Bi2Sn3P6 (R3m)

This crystal was modelled from Bi2Sn3As6 (R3m; itself a constructed crystal) by replacing As by P.

How was it computed?
Structure relaxed by r2SCAN in the program VASP. Relaxed separately: PBEsol (VASP) and the machine-learned potential MACE-MPA-0.

Computing times, on virtual CPUs of a shared Intel Xeon server
Method | k-points | One run
r2SCAN (VASP) | 8×8×8 | 3.4 min on 6 CPUs
PBEsol (VASP) | 8×8×8 | 3.6 min on 2 CPUs
rSCAN (VASP) | 8×8×8 | 14 min on 1 CPU
MGGAC (VASP) | 8×8×8 | 4.3 min on 4 CPUs
MACE-MPA-0 | n/a | under 1 s on 1 CPU
One run is the wall time to compute the 11-atom cell from scratch, at fixed geometry with those k-points, plus any analysis of its bands, orbitals and charges, which differs between methods.

A machine-learned potential finds that this structure, once disturbed, distorts and gains at least 10 meV per atom. The formation energy's elemental references include orthorhombic P. The density of states is a broadened average over interpolated bands, and can be 20% or more from the value at the Fermi level itself.

What does the calculation predict?
Formation energy (eV/atom): r2SCAN gives 0.114, PBEsol gives 0.027, MACE-MPA-0 gives 0.077
Volume per atom (Å³): r2SCAN gives 22.63, PBEsol gives 21.86, MACE-MPA-0 gives 22.93
Density of states within 0.4 eV of E_F (states/eV per atom): r2SCAN gives 0.25, PBEsol gives 0.28

It has no band gap in r2SCAN.

What is known of its stability?
At 0 K, MACE-MPA-0 finds it unstable, with imaginary vibration at the zone centre (down to 94i cm⁻¹). In r2SCAN it is unstable against its elements.

Where are the atoms?
The crystal is trigonal (R3m). Its primitive cell in extended XYZ format, in Å:
11
Lattice="3.9623 0 0 -1.9812 -3.4315 0 0 2.2877 -18.3092" pbc="T T T"
P 0 0 -9.896
P 0 -2.288 -1.939
P 0 -2.288 -6.191
P 1.981 1.144 -16.919
P 1.981 -1.144 -2.922
P 1.981 -1.144 -13.542
Sn 0 0 -0.12
Sn 0 0 -4.896
Sn 0 0 -15.316
Bi 1.981 1.144 -11.989
Bi 1.981 -1.144 -8.392